Relaxed structures from a DFT study of gaseous TeH(NCO); name: hydrido(isocyanato)tellurium

They can include metastable forms and fragments. An ion may have rearranged or come apart. Learned potentials proposed many of the starting structures.

The neutral form of TeH(NCO) (1 C, 1 H, 1 N, 1 O and 1 Te atoms, singlet), relaxed in ωB97X-D3(BJ):
5
pbc="F F F"
Te 0.878 0.208 -1.429
H 0.621 -1.286 -2.079
O -0.816 0.953 2.139
C -0.489 0.39 1.169
N -0.195 -0.265 0.201

The cation of TeH(NCO) (1 C, 1 H, 1 N, 1 O and 1 Te atoms, charge +1, doublet), relaxed in ωB97X-D3(BJ):
5
pbc="F F F"
Te 0.888 0.276 -1.353
H 0.672 -1.188 -2.1
O -0.856 0.83 2.143
C -0.511 0.347 1.168
N -0.192 -0.265 0.141

The anion of TeH(NCO) (1 C, 1 H, 1 N, 1 O and 1 Te atoms, charge -1, doublet), relaxed in ωB97X-D3(BJ):
5
pbc="F F F"
Te 0.833 0.35 -1.726
H 0.829 -1.272 -2.015
O -0.879 1.189 1.996
C -0.552 0.307 1.242
N -0.231 -0.574 0.503
